Relaxed point defects in Sr3Sc2Zn2As2O5 (I4/mmm)

Each is one defect in a periodic cell, named by the atoms that it adds and removes. Nearby atoms may have rearranged, and its site needn't be the most stable one. Unless it was free, the lattice is the bulk crystal's, which may come from another functional.

One O vacancy (As18O44Sc18Sr27Zn18, charge +1, atomic moments summing to 0.4 μB), loosely relaxed in r2SCAN:
125
Lattice="12.3471 0 0 0 12.3471 0 6.1735 6.1735 13.6339" pbc="T T T"
O 4.115 0.011 0.008
O 8.228 0.015 0.01
O 12.344 0.338 0.043
O 12.345 3.785 0.041
O 4.109 4.117 0.008
O 8.236 4.106 0.009
Sr 6.17 6.01 0.059
Sr 6.175 10.448 0.064
Sr 6.172 2.052 0.173
Sc 12.345 8.23 1.949
Sc 4.085 4.107 1.987
Sc 8.258 4.106 1.988
Sc 12.346 4.168 1.977
Sc 4.096 8.231 1.956
Sc 8.249 8.23 1.957
Sc 12.346 12.296 1.976
Sc 4.086 12.356 1.987
Sc 8.258 12.356 1.989
O 4.184 2.059 2.239
O 8.162 2.058 2.244
O 6.172 4.15 2.151
O 4.09 6.167 2.215
O 8.257 6.166 2.211
O 12.346 6.15 2.18
O 6.173 8.232 2.15
O 4.09 10.297 2.209
O 8.255 10.297 2.208
O 12.346 10.312 2.172
O 6.172 12.314 2.154
O 2.023 3.996 2.273
O 10.321 3.994 2.273
O 2.04 8.232 2.267
O 10.304 8.232 2.271
O 2.023 12.466 2.274
O 10.321 12.466 2.273
Sr 2.054 6.176 3.716
Sr 6.172 6.183 3.701
Sr 10.29 6.175 3.717
Sr 2.054 10.286 3.714
Sr 6.172 10.281 3.701
Sr 10.29 10.287 3.715
Sr 2.129 2.058 3.837
Sr 6.172 2.058 3.752
Sr 10.213 2.057 3.84
As 4.125 4.121 5.302
As 8.219 4.119 5.305
As 12.345 4.105 5.283
As 4.116 8.233 5.29
As 8.227 8.231 5.291
As 12.346 8.231 5.294
As 4.122 12.34 5.305
As 8.218 12.339 5.306
As 12.345 12.354 5.285
Zn 6.171 4.123 6.827
Zn 10.295 4.124 6.819
Zn 14.396 4.124 6.818
Zn 4.118 6.181 6.813
Zn 8.231 6.18 6.815
Zn 12.348 6.168 6.812
Zn 6.171 8.231 6.808
Zn 10.294 8.232 6.81
Zn 14.397 8.23 6.812
Zn 4.115 10.28 6.815
Zn 8.228 10.279 6.817
Zn 12.348 10.292 6.812
Zn 6.169 12.337 6.826
Zn 10.294 12.338 6.82
Zn 14.394 12.339 6.821
Zn 4.122 14.403 6.834
Zn 8.223 14.402 6.836
Zn 12.347 14.404 6.825
As 6.173 6.168 8.332
As 10.291 6.173 8.332
As 14.405 6.171 8.331
As 6.171 10.293 8.332
As 10.29 10.288 8.334
As 14.403 10.29 8.332
As 10.287 14.405 8.336
As 14.407 14.407 8.336
As 6.173 14.403 8.353
Sr 8.231 8.231 9.882
Sr 12.346 8.23 9.932
Sr 16.461 8.23 9.884
Sr 8.221 12.324 9.905
Sr 12.347 12.336 9.923
Sr 16.47 12.325 9.907
Sr 8.222 16.485 9.907
Sr 12.347 16.474 9.924
Sr 16.471 16.485 9.908
O 6.175 8.231 11.264
O 12.346 6.148 11.426
O 8.227 6.178 11.436
O 16.466 6.177 11.433
O 10.278 8.232 11.382
O 14.413 8.231 11.376
O 8.226 10.287 11.435
O 12.346 10.316 11.428
O 16.466 10.285 11.433
O 10.257 12.344 11.434
O 14.434 12.343 11.438
O 8.226 14.405 11.403
O 12.347 14.405 11.391
O 16.466 14.405 11.398
O 10.256 16.465 11.438
O 14.434 16.465 11.439
O 6.172 12.322 11.506
O 6.173 16.487 11.516
Sc 6.172 14.403 11.638
Sc 10.309 14.404 11.637
Sc 14.384 14.404 11.638
Sc 6.172 6.221 11.698
Sc 10.289 6.189 11.66
Sc 14.405 6.19 11.66
Sc 6.172 10.242 11.695
Sc 10.289 10.273 11.658
Sc 14.404 10.272 11.659
Sr 8.314 12.431 13.481
Sr 16.382 12.434 13.487
Sr 8.31 16.367 13.483
Sr 16.387 16.365 13.487
Sr 8.259 8.232 13.58
Sr 16.43 8.233 13.591
O 10.118 14.401 13.615
O 14.579 14.404 13.615
O 18.51 14.401 13.615

One As vacancy (As17O45Sc18Sr27Zn18, charge -3), relaxed in r2SCAN:
125
Lattice="12.3471 0 0 0 12.3471 0 6.1735 6.1735 13.6339" pbc="T T T"
O 8.295 0.037 0.027
O 4.394 0.158 0.018
O 8.285 4.182 0.004
O 4.188 4.265 0.001
O 4.271 8.038 -0.001
O 8.243 8.188 0.005
O 12.025 12.338 0.013
Sr 2.194 1.966 0.07
Sr 10.369 2.057 0.094
Sr 2.147 10.285 0.087
Sr 10.376 10.254 0.079
Sc 12.351 4.155 1.947
Sc 12.345 8.185 1.949
O 2.114 12.338 1.89
Sc 4.176 4.135 1.984
Sc 8.267 4.132 1.995
Sc 4.181 8.187 1.973
Sc 8.26 8.212 1.998
Sc 8.3 12.337 2.02
Sc 12.371 12.343 2.005
Sc 4.214 12.358 1.984
O 12.381 2.083 2.075
O 2.08 4.143 2.12
O 2.086 8.223 2.084
O 4.154 10.28 2.086
O 12.384 10.259 2.093
O 4.131 2.076 2.227
O 8.281 2.065 2.202
O 8.287 10.281 2.226
O 6.215 4.107 2.282
O 10.311 4.107 2.301
O 4.142 6.167 2.343
O 8.266 6.173 2.303
O 12.369 6.175 2.318
O 6.213 8.241 2.311
O 10.306 8.234 2.3
O 6.252 12.364 2.305
O 10.331 12.351 2.377
Sr 2.071 2.098 3.711
Sr 2.081 10.261 3.694
Sr 6.228 2.064 3.769
Sr 10.359 2.088 3.791
Sr 2.073 6.17 3.751
Sr 6.208 6.169 3.778
Sr 10.317 6.171 3.786
Sr 6.23 10.291 3.753
Sr 10.364 10.258 3.789
As 4.151 12.337 5.234
Zn 12.484 12.348 5.159
As 4.11 4.094 5.332
As 12.358 4.141 5.337
As 12.359 8.196 5.328
As 4.11 8.253 5.319
As 8.265 4.104 5.363
As 8.268 8.244 5.359
As 8.404 12.353 5.381
Zn 12.377 10.444 6.702
Zn 6.196 12.342 6.749
Zn 12.36 14.244 6.716
Zn 6.162 4.074 6.834
Zn 4.084 6.17 6.81
Zn 12.367 6.173 6.802
Zn 6.164 8.267 6.82
Zn 3.933 10.431 6.805
Zn 3.932 14.254 6.802
Zn 10.344 4.069 6.902
Zn 14.377 4.076 6.883
Zn 8.255 6.172 6.858
Zn 10.349 8.284 6.898
Zn 14.378 8.268 6.873
Zn 8.264 10.314 6.905
Zn 10.596 12.34 6.856
Zn 8.271 14.383 6.921
As 6.182 6.172 8.341
As 14.404 6.172 8.347
As 6.131 10.299 8.312
As 14.334 10.276 8.324
As 6.137 14.388 8.317
As 14.335 14.409 8.321
As 10.288 6.17 8.391
As 10.226 10.249 8.47
As 10.223 14.467 8.492
Sr 12.366 12.346 9.796
Sr 16.419 12.346 9.806
Sr 12.367 8.24 9.891
Sr 16.443 8.241 9.874
Sr 8.218 12.343 9.893
Sr 16.445 16.447 9.868
Sr 12.371 16.461 9.89
Sr 8.209 8.229 9.98
Sr 8.215 16.475 10.011
O 16.453 6.171 11.274
O 16.448 10.313 11.314
O 6.149 12.349 11.312
O 16.445 14.387 11.322
O 12.382 6.177 11.377
O 10.279 8.24 11.448
O 12.361 10.307 11.434
O 10.293 12.342 11.362
O 14.382 12.346 11.42
O 12.36 14.412 11.421
O 6.149 16.452 11.445
O 6.147 8.239 11.451
O 14.388 8.23 11.485
O 8.218 10.314 11.544
O 14.39 16.461 11.485
O 8.232 6.178 11.637
Sc 10.309 10.288 11.634
Sc 14.425 10.283 11.634
O 8.221 14.397 11.577
Sc 10.306 14.382 11.643
Sc 14.422 14.402 11.633
O 10.3 16.467 11.616
Sc 6.122 6.172 11.704
Sc 10.348 6.191 11.7
Sc 14.447 6.167 11.666
Sc 6.142 10.312 11.655
Sc 6.14 14.376 11.657
Sr 12.385 12.31 13.44
Sr 12.502 8.155 13.626
O 18.301 10.448 13.62
Sr 8.379 12.288 13.593
Sr 16.45 12.334 13.564
O 18.273 14.298 13.622
Sr 12.388 16.384 13.572

One As vacancy (As17O45Sc18Sr27Zn18, charge +1), loosely relaxed in r2SCAN:
125
Lattice="12.3471 0 0 0 12.3471 0 6.1735 6.1735 13.6339" pbc="T T T"
O 3.928 0.01 -0.001
O 12.339 8.417 0.003
O 8.417 12.336 0.001
Sr 6.175 2.059 0.07
Sr 2.065 6.166 0.062
Sr 6.178 6.163 0.056
Sr 10.28 6.166 0.067
Sr 6.17 10.276 0.06
Sc 12.349 12.348 1.943
Sc 4.107 4.105 1.977
Sc 8.238 4.105 1.976
Sc 12.349 4.072 1.97
Sc 4.109 8.235 1.973
Sc 8.24 8.237 1.976
Sc 12.348 8.28 1.975
Sc 4.073 12.344 1.971
Sc 8.28 12.342 1.974
O 12.347 6.176 2.098
O 6.176 12.346 2.103
O 4.124 2.051 2.235
O 8.223 2.05 2.226
O 2.054 4.122 2.238
O 6.172 4.112 2.195
O 10.293 4.123 2.227
O 4.113 6.171 2.195
O 8.235 6.171 2.195
O 2.055 8.218 2.228
O 6.174 8.233 2.193
O 10.294 8.22 2.236
O 4.127 10.291 2.233
O 8.223 10.29 2.235
O 12.346 2.031 2.385
O 12.342 10.319 2.383
O 2.033 12.348 2.381
O 10.32 12.345 2.385
Sr 6.174 2.043 3.71
Sr 2.074 2.076 3.746
Sr 10.269 2.076 3.738
Sr 2.038 6.173 3.709
Sr 6.173 6.173 3.713
Sr 10.306 6.172 3.709
Sr 2.072 10.267 3.734
Sr 6.179 10.303 3.712
Sr 10.266 10.268 3.743
As 4.113 4.109 5.289
As 8.233 4.113 5.29
As 12.349 4.066 5.304
As 4.123 8.231 5.297
As 8.229 8.231 5.291
As 12.344 8.282 5.311
As 8.289 12.348 5.314
As 4.067 12.351 5.31
Zn 6.171 4.119 6.801
Zn 10.296 4.119 6.814
Zn 14.399 4.115 6.816
Zn 4.121 6.17 6.801
Zn 8.228 6.172 6.802
Zn 6.175 8.226 6.804
Zn 10.294 8.231 6.815
Zn 14.396 8.228 6.818
Zn 4.121 10.296 6.815
Zn 8.233 10.295 6.814
Zn 12.354 10.413 6.796
Zn 14.278 12.341 6.788
Zn 10.423 12.351 6.791
Zn 12.343 14.275 6.786
Zn 4.119 14.397 6.817
Zn 8.227 14.395 6.818
Zn 12.347 6.172 6.855
Zn 6.175 12.344 6.855
As 6.174 6.175 8.313
As 10.294 6.172 8.334
As 14.399 6.173 8.328
As 6.173 10.288 8.328
As 10.313 10.318 8.306
As 14.392 10.314 8.314
As 6.171 14.399 8.332
As 10.307 14.384 8.31
As 14.384 14.37 8.299
Sr 8.217 8.224 9.873
Sr 12.353 8.225 9.933
Sr 16.472 8.223 9.881
Sr 8.225 12.345 9.932
Sr 12.349 12.345 9.931
Sr 16.47 12.348 9.94
Sr 8.223 16.467 9.878
Sr 12.351 16.47 9.938
Sr 16.464 16.463 9.868
O 16.47 6.168 11.349
O 8.224 6.173 11.354
O 6.173 8.221 11.352
O 10.269 8.231 11.394
O 14.423 8.228 11.408
O 8.233 10.27 11.395
O 12.347 10.284 11.41
O 16.464 10.27 11.408
O 10.283 12.346 11.409
O 14.408 12.344 11.411
O 8.227 14.421 11.407
O 12.345 14.409 11.415
O 16.461 14.425 11.397
O 6.171 16.468 11.351
O 10.269 16.463 11.406
O 14.424 16.459 11.402
O 12.348 6.175 11.521
O 6.176 12.344 11.521
Sc 6.173 6.173 11.618
Sc 10.274 6.173 11.659
Sc 14.422 6.17 11.659
Sc 6.175 10.269 11.657
Sc 10.294 10.292 11.656
Sc 14.402 10.29 11.656
Sc 6.169 14.418 11.662
Sc 10.29 14.4 11.653
Sc 14.402 14.398 11.652
Sr 8.258 8.259 13.513
Sr 16.438 8.252 13.509
Sr 8.266 16.424 13.507
Sr 16.442 16.436 13.517
O 6.169 6.179 13.613
O 6.178 10.099 13.632
O 10.26 10.26 13.632
O 14.427 10.269 13.632
O 10.262 14.427 13.628
O 14.436 14.438 13.629

One As vacancy (As17O45Sc18Sr27Zn18, charge -1), relaxed in r2SCAN:
125
Lattice="12.3471 0 0 0 12.3471 0 6.1735 6.1735 13.6339" pbc="T T T"
O 8.391 0.163 0.012
Sr 6.134 2.054 0.037
O 12.184 3.953 0.011
O 8.277 4.071 0.009
Sr 2.061 6.128 0.032
Sr 10.293 6.21 0.036
O 4.07 8.276 0.009
O 0.157 8.393 0.011
Sr 6.22 10.283 0.028
O 3.954 12.191 0.01
Sc 4.135 4.132 1.961
Sc 8.243 4.103 2.004
Sc 12.322 4.079 1.983
Sc 4.106 8.24 2.004
Sc 8.213 8.211 1.961
Sc 12.372 8.266 1.982
Sc 4.08 12.321 1.982
Sc 12.348 12.345 1.951
Sc 8.266 12.37 1.984
O 4.126 2.055 2.106
O 2.055 4.123 2.104
O 12.348 6.172 2.096
O 10.292 8.22 2.106
O 8.223 10.29 2.104
O 6.173 12.346 2.098
O 6.182 4.108 2.244
O 4.109 6.18 2.246
O 8.236 6.164 2.243
O 6.166 8.235 2.246
O 8.233 2.059 2.307
O 10.286 4.112 2.308
O 2.06 8.232 2.306
O 4.113 10.285 2.307
O 12.343 2.031 2.366
O 12.351 10.314 2.366
O 2.033 12.342 2.366
O 10.315 12.349 2.363
Sr 6.168 2.044 3.725
Sr 2.081 2.079 3.73
Sr 2.046 6.168 3.724
Sr 6.173 6.171 3.741
Sr 10.299 6.178 3.722
Sr 6.178 10.299 3.723
Sr 10.267 10.266 3.728
Sr 10.286 2.058 3.791
Sr 2.061 10.286 3.792
As 4.097 4.099 5.319
As 8.23 4.111 5.32
As 12.383 4.123 5.29
As 4.111 8.229 5.319
As 8.246 8.245 5.321
As 12.31 8.22 5.289
As 8.22 12.309 5.288
As 4.125 12.381 5.293
Zn 12.165 10.465 6.588
Zn 10.469 12.165 6.586
Zn 14.23 12.527 6.592
Zn 12.527 14.225 6.588
Zn 6.171 4.092 6.812
Zn 10.345 4.064 6.806
Zn 4.094 6.171 6.812
Zn 8.252 6.171 6.813
Zn 12.349 6.172 6.801
Zn 6.171 8.25 6.811
Zn 14.346 8.276 6.805
Zn 4.065 10.344 6.806
Zn 6.174 12.347 6.801
Zn 8.278 14.345 6.804
Zn 14.384 4.097 6.895
Zn 10.309 8.245 6.895
Zn 8.247 10.307 6.894
Zn 4.1 14.384 6.895
As 14.282 10.406 8.152
As 10.406 14.283 8.154
As 10.308 6.129 8.341
As 6.174 6.172 8.317
As 14.389 6.214 8.342
As 6.131 10.305 8.341
As 6.215 14.387 8.342
As 10.198 10.199 8.479
As 14.495 14.492 8.478
Sr 12.348 12.345 9.847
Sr 8.216 8.214 9.913
Sr 12.332 8.234 9.912
Sr 16.452 8.242 9.852
Sr 8.235 12.329 9.913
Sr 16.46 12.362 9.91
Sr 8.244 16.45 9.855
Sr 12.364 16.459 9.91
Sr 16.481 16.48 9.917
O 14.408 8.248 11.332
O 16.447 10.287 11.331
O 8.25 14.408 11.337
O 10.287 16.444 11.337
O 8.228 6.161 11.364
O 16.468 6.186 11.366
O 6.162 8.226 11.362
O 12.355 10.291 11.396
O 14.404 12.339 11.394
O 10.291 12.352 11.393
O 12.341 14.404 11.392
O 6.187 16.466 11.366
O 12.348 6.173 11.518
O 6.174 12.346 11.52
Sc 6.174 6.173 11.628
O 10.273 8.212 11.572
O 8.214 10.272 11.576
Sc 10.3 10.298 11.64
Sc 14.396 14.393 11.639
O 16.482 14.42 11.574
O 14.42 16.48 11.579
Sc 10.276 6.14 11.671
Sc 14.42 6.207 11.673
Sc 6.141 10.273 11.672
Sc 14.405 10.289 11.654
Sc 6.208 14.418 11.673
Sc 10.294 14.4 11.655
O 6.17 6.179 13.62
Sr 16.449 8.245 13.559
Sr 8.304 8.299 13.568
O 10.386 10.385 13.626
Sr 12.354 12.339 13.592
O 14.307 14.307 13.627
Sr 8.257 16.436 13.552
Sr 16.397 16.391 13.564

One As vacancy (As17O45Sc18Sr27Zn18, charge -2, atomic moments summing to 0.5 μB), relaxed in r2SCAN:
125
Lattice="12.3471 0 0 0 12.3471 0 6.1735 6.1735 13.6339" pbc="T T T"
O 8.287 0.033 0.02
O 4.384 0.149 0.008
Sr 6.331 1.979 0.008
O 8.289 4.176 0.002
O 8.238 8.196 0.002
O 12.022 12.338 0.013
Sr 2.223 1.977 0.065
Sr 10.372 2.065 0.074
Sr 10.379 10.247 0.058
Sr 2.156 10.289 0.068
O 2.115 12.338 1.895
Sc 4.176 4.134 1.979
Sc 8.267 4.132 1.989
Sc 12.355 4.152 1.954
Sc 4.182 8.188 1.97
Sc 8.259 8.211 1.992
Sc 12.35 8.185 1.955
Sc 8.299 12.337 2.01
Sc 12.371 12.343 1.992
Sc 4.217 12.357 1.976
O 12.374 2.079 2.109
O 2.082 4.137 2.135
O 2.088 8.222 2.094
O 4.154 10.281 2.086
O 12.381 10.26 2.113
O 4.136 2.074 2.212
O 8.282 2.064 2.199
O 8.285 10.281 2.222
O 6.214 4.106 2.269
O 10.311 4.11 2.299
O 4.143 6.166 2.329
O 8.264 6.173 2.292
O 12.371 6.172 2.343
O 6.213 8.242 2.303
O 10.306 8.233 2.293
O 6.252 12.362 2.289
O 10.33 12.346 2.372
Sr 2.087 2.081 3.682
Sr 2.082 6.17 3.745
Sr 2.098 10.27 3.666
Sr 6.227 10.293 3.746
Sr 6.228 2.06 3.761
Sr 10.341 2.083 3.763
Sr 6.207 6.169 3.77
Sr 10.311 6.171 3.778
Sr 10.345 10.26 3.761
As 4.158 12.341 5.217
Zn 12.504 12.337 5.202
As 4.112 4.095 5.321
As 8.257 8.24 5.349
As 4.111 8.252 5.313
As 12.363 8.25 5.35
As 8.257 4.104 5.352
As 12.356 4.083 5.353
As 8.402 12.355 5.376
Zn 6.191 12.343 6.748
Zn 6.158 4.076 6.831
Zn 4.096 6.17 6.799
Zn 8.232 6.169 6.848
Zn 12.365 6.168 6.839
Zn 6.159 8.265 6.821
Zn 3.946 10.432 6.786
Zn 3.948 14.261 6.784
Zn 10.313 4.083 6.888
Zn 14.4 4.075 6.879
Zn 10.311 8.26 6.88
Zn 14.405 8.265 6.876
Zn 8.245 10.308 6.879
Zn 12.339 10.411 6.856
Zn 10.54 12.364 6.893
Zn 12.328 14.264 6.869
Zn 8.251 14.393 6.899
As 6.18 6.171 8.34
As 14.406 6.172 8.34
As 6.134 10.301 8.308
As 14.348 10.297 8.319
As 6.137 14.388 8.316
As 14.351 14.398 8.323
As 10.285 6.171 8.384
As 10.233 10.258 8.441
As 10.223 14.465 8.484
Sr 12.367 12.347 9.833
Sr 16.427 12.346 9.818
Sr 12.37 8.239 9.904
Sr 16.454 8.244 9.879
Sr 8.212 12.342 9.899
Sr 16.455 16.447 9.876
Sr 12.373 16.462 9.904
Sr 8.201 8.231 9.976
Sr 8.21 16.477 10.011
O 16.456 6.172 11.271
O 16.452 10.31 11.321
O 6.152 12.349 11.321
O 16.449 14.391 11.332
O 12.384 6.179 11.373
O 10.274 8.239 11.432
O 12.361 10.309 11.432
O 10.29 12.342 11.363
O 14.388 12.347 11.426
O 12.36 14.406 11.413
O 6.148 8.239 11.452
O 14.395 8.231 11.47
O 8.22 10.309 11.52
O 6.152 16.453 11.453
O 14.394 16.463 11.471
O 8.233 6.181 11.631
Sc 10.31 10.289 11.639
Sc 14.427 10.284 11.639
O 8.225 14.399 11.56
Sc 10.309 14.383 11.648
Sc 14.423 14.403 11.635
O 10.299 16.466 11.588
Sc 6.124 6.174 11.704
Sc 10.349 6.189 11.689
Sc 14.449 6.168 11.661
Sc 6.147 10.311 11.659
Sc 6.146 14.377 11.661
Sr 12.394 12.314 13.474
O 10.342 10.428 13.632
O 18.317 10.441 13.626
Sr 8.378 12.299 13.595
Sr 16.455 12.333 13.551
O 10.436 14.219 13.632
O 18.292 14.295 13.627
Sr 12.4 16.399 13.582

One Sr vacancy (As18O45Sc18Sr26Zn18, charge -2), relaxed in r2SCAN:
125
Lattice="12.3471 0 0 0 12.3471 0 6.1735 6.1735 13.6339" pbc="T T T"
O 8.427 3.87 -0.001
Sr 2.069 6.145 -0.001
Sr 10.247 6.202 0.009
Sc 4.122 4.126 1.937
Sc 8.221 4.122 1.938
Sc 4.121 8.225 1.936
Sc 8.222 8.225 1.937
Sc 12.346 4.114 1.98
Sc 12.346 8.235 1.98
Sc 4.112 12.346 1.979
Sc 8.231 12.349 1.979
Sc 12.346 12.348 1.97
O 12.349 2.057 2.233
O 6.171 4.035 2.243
O 4.036 6.176 2.242
O 8.311 6.173 2.237
O 12.347 6.174 2.219
O 6.173 8.312 2.239
O 12.345 10.292 2.233
O 2.054 12.347 2.235
O 6.172 12.349 2.216
O 10.291 12.347 2.236
O 4.106 2.05 2.261
O 8.236 2.05 2.278
O 2.05 4.109 2.271
O 10.296 4.107 2.257
O 2.05 8.241 2.261
O 10.296 8.237 2.271
O 4.109 10.298 2.28
O 8.244 10.298 2.263
Sr 6.172 6.174 3.558
Sr 2.063 2.062 3.719
Sr 6.168 2.053 3.728
Sr 10.284 2.063 3.714
Sr 2.052 6.175 3.725
Sr 10.292 6.173 3.724
Sr 2.061 10.287 3.719
Sr 6.174 10.295 3.724
Sr 10.284 10.287 3.719
As 4.118 4.121 5.299
As 8.223 4.125 5.298
As 12.345 4.112 5.305
As 4.12 8.225 5.299
As 8.223 8.227 5.299
As 12.348 8.236 5.306
As 4.11 12.349 5.308
As 8.233 12.349 5.306
As 12.347 12.348 5.29
Zn 6.173 4.128 6.807
Zn 10.282 4.112 6.814
Zn 14.407 4.114 6.814
Zn 4.127 6.174 6.807
Zn 8.219 6.173 6.807
Zn 12.349 6.173 6.813
Zn 6.17 8.222 6.809
Zn 10.285 8.237 6.812
Zn 14.41 8.238 6.815
Zn 4.11 10.284 6.814
Zn 8.234 10.287 6.816
Zn 12.35 10.301 6.821
Zn 6.171 12.348 6.816
Zn 10.299 12.349 6.82
Zn 14.393 12.347 6.823
Zn 4.113 14.409 6.815
Zn 8.236 14.411 6.812
Zn 12.347 14.394 6.822
As 6.173 6.174 8.34
As 10.286 6.175 8.321
As 14.409 6.174 8.323
As 6.171 10.286 8.324
As 10.295 10.295 8.329
As 14.398 10.296 8.33
As 6.174 14.41 8.324
As 10.294 14.399 8.328
As 14.401 14.402 8.33
Sr 8.234 8.238 9.913
Sr 12.345 8.228 9.906
Sr 16.459 8.237 9.906
Sr 8.226 12.349 9.905
Sr 16.467 12.345 9.905
Sr 8.233 16.459 9.91
Sr 12.35 16.467 9.903
Sr 16.458 16.461 9.911
Sr 12.348 12.347 10.068
O 10.281 16.472 11.35
O 8.228 6.173 11.393
O 12.346 6.174 11.411
O 16.465 6.177 11.393
O 6.173 8.231 11.396
O 10.277 8.224 11.365
O 14.413 8.227 11.351
O 12.344 10.211 11.388
O 8.223 10.285 11.358
O 16.468 10.278 11.37
O 6.175 12.348 11.406
O 10.21 12.349 11.388
O 14.482 12.348 11.388
O 8.223 14.417 11.371
O 16.469 14.412 11.355
O 12.347 14.486 11.388
O 6.172 16.465 11.399
O 14.416 16.473 11.368
Sc 10.286 6.174 11.647
Sc 14.404 6.178 11.648
Sc 6.171 10.288 11.648
Sc 6.17 14.407 11.648
Sc 6.172 6.175 11.656
Sc 10.295 10.299 11.694
Sc 14.394 10.299 11.694
Sc 10.296 14.398 11.692
Sc 14.397 14.399 11.693
O 6.173 6.176 13.63
O 14.431 6.199 13.631
Sr 16.435 8.241 13.632
Sr 8.243 8.251 13.631
Sr 12.359 8.285 13.625
O 10.06 10.074 13.632
O 6.203 10.291 13.631
O 18.504 14.4 13.631
O 14.639 14.612 13.632
O 10.097 14.662 13.63
Sr 12.31 16.412 13.63
Sr 8.247 16.453 13.627
Sr 16.436 16.456 13.63
O 10.273 18.497 13.63

One Zn vacancy (As18O45Sc18Sr27Zn17, charge -2), relaxed in r2SCAN:
125
Lattice="12.3471 0 0 0 12.3471 0 6.1735 6.1735 13.6339" pbc="T T T"
O 4.181 8.226 0.001
O 8.165 8.233 0.001
Sr 2.042 10.27 0.001
Sr 10.313 10.272 0.001
Sr 2.044 2.057 0.079
Sr 10.306 2.059 0.079
Sc 4.123 4.112 1.981
Sc 8.227 4.112 1.981
Sc 12.348 4.112 1.99
Sc 4.133 8.23 1.985
Sc 8.218 8.231 1.984
Sc 12.349 8.231 1.976
Sc 4.123 12.349 1.98
Sc 8.227 12.348 1.98
Sc 12.348 12.349 1.99
O 12.349 6.173 2.144
O 12.35 10.288 2.144
O 4.109 2.057 2.23
O 8.24 2.057 2.225
O 12.349 2.057 2.222
O 2.061 4.107 2.201
O 6.175 4.102 2.241
O 10.289 4.109 2.204
O 4.114 6.169 2.231
O 8.236 6.17 2.23
O 2.064 8.229 2.193
O 10.286 8.229 2.19
O 4.115 10.291 2.229
O 8.234 10.291 2.233
O 2.061 12.353 2.201
O 6.175 12.357 2.243
O 10.289 12.35 2.202
O 6.175 8.23 2.286
Sr 6.174 2.057 3.749
Sr 2.053 6.165 3.73
Sr 6.175 6.159 3.738
Sr 10.296 6.166 3.73
Sr 2.054 10.295 3.728
Sr 6.175 10.301 3.741
Sr 10.296 10.294 3.727
Sr 2.043 2.057 3.774
Sr 10.305 2.058 3.77
As 12.348 4.137 5.242
As 12.346 12.324 5.236
As 4.097 4.094 5.322
As 8.247 4.096 5.324
As 4.11 8.23 5.31
As 8.238 8.231 5.31
As 12.351 8.233 5.265
As 4.099 12.365 5.321
As 8.249 12.369 5.323
Zn 12.349 6.144 6.729
Zn 12.348 10.321 6.728
Zn 10.447 3.959 6.816
Zn 14.247 3.958 6.816
Zn 6.17 4.089 6.806
Zn 4.076 6.135 6.814
Zn 8.269 6.136 6.815
Zn 6.172 8.231 6.815
Zn 10.315 8.233 6.824
Zn 14.384 8.23 6.824
Zn 4.078 10.328 6.814
Zn 8.27 10.328 6.814
Zn 6.174 12.369 6.807
Zn 10.447 12.505 6.815
Zn 14.248 12.505 6.814
Zn 4.084 14.405 6.902
Zn 8.262 14.407 6.902
As 6.172 6.164 8.321
As 10.312 6.158 8.307
As 14.386 6.157 8.308
As 6.174 10.296 8.32
As 10.311 10.305 8.309
As 14.387 10.306 8.307
As 6.174 14.403 8.364
As 10.269 14.405 8.391
As 14.428 14.402 8.39
Sr 8.245 8.23 9.894
Sr 12.35 8.231 9.881
Sr 16.452 8.23 9.89
Sr 8.238 12.352 9.903
Sr 12.35 12.361 9.858
Sr 16.46 12.351 9.903
Sr 12.35 16.448 9.859
Sr 8.238 16.457 9.902
Sr 16.46 16.458 9.902
O 6.174 8.231 11.345
O 8.237 6.17 11.401
O 12.349 6.165 11.401
O 16.462 6.171 11.4
O 10.303 8.231 11.386
O 14.396 8.23 11.39
O 8.236 10.291 11.401
O 12.349 10.297 11.404
O 16.462 10.29 11.399
O 6.175 12.342 11.44
O 10.297 12.343 11.428
O 14.4 12.344 11.429
O 12.349 14.404 11.408
O 6.175 16.466 11.44
O 10.296 16.464 11.43
O 14.4 16.463 11.426
O 8.232 14.404 11.486
O 16.465 14.405 11.486
Sc 6.176 6.188 11.645
Sc 10.294 6.18 11.649
Sc 14.404 6.178 11.649
Sc 6.176 10.274 11.647
Sc 10.294 10.282 11.65
Sc 14.405 10.283 11.649
Sc 10.293 14.403 11.64
Sc 14.405 14.404 11.641
Sc 6.175 14.404 11.655
O 6.175 6.239 13.629
O 10.313 6.196 13.631
O 14.385 6.187 13.632
Sr 12.347 8.232 13.632
O 6.172 10.22 13.63
O 10.312 10.265 13.632
O 14.389 10.269 13.632
Sr 8.217 12.369 13.632
Sr 12.351 12.361 13.55
Sr 16.486 12.364 13.628
O 6.177 14.404 13.632
Sr 12.352 16.449 13.554
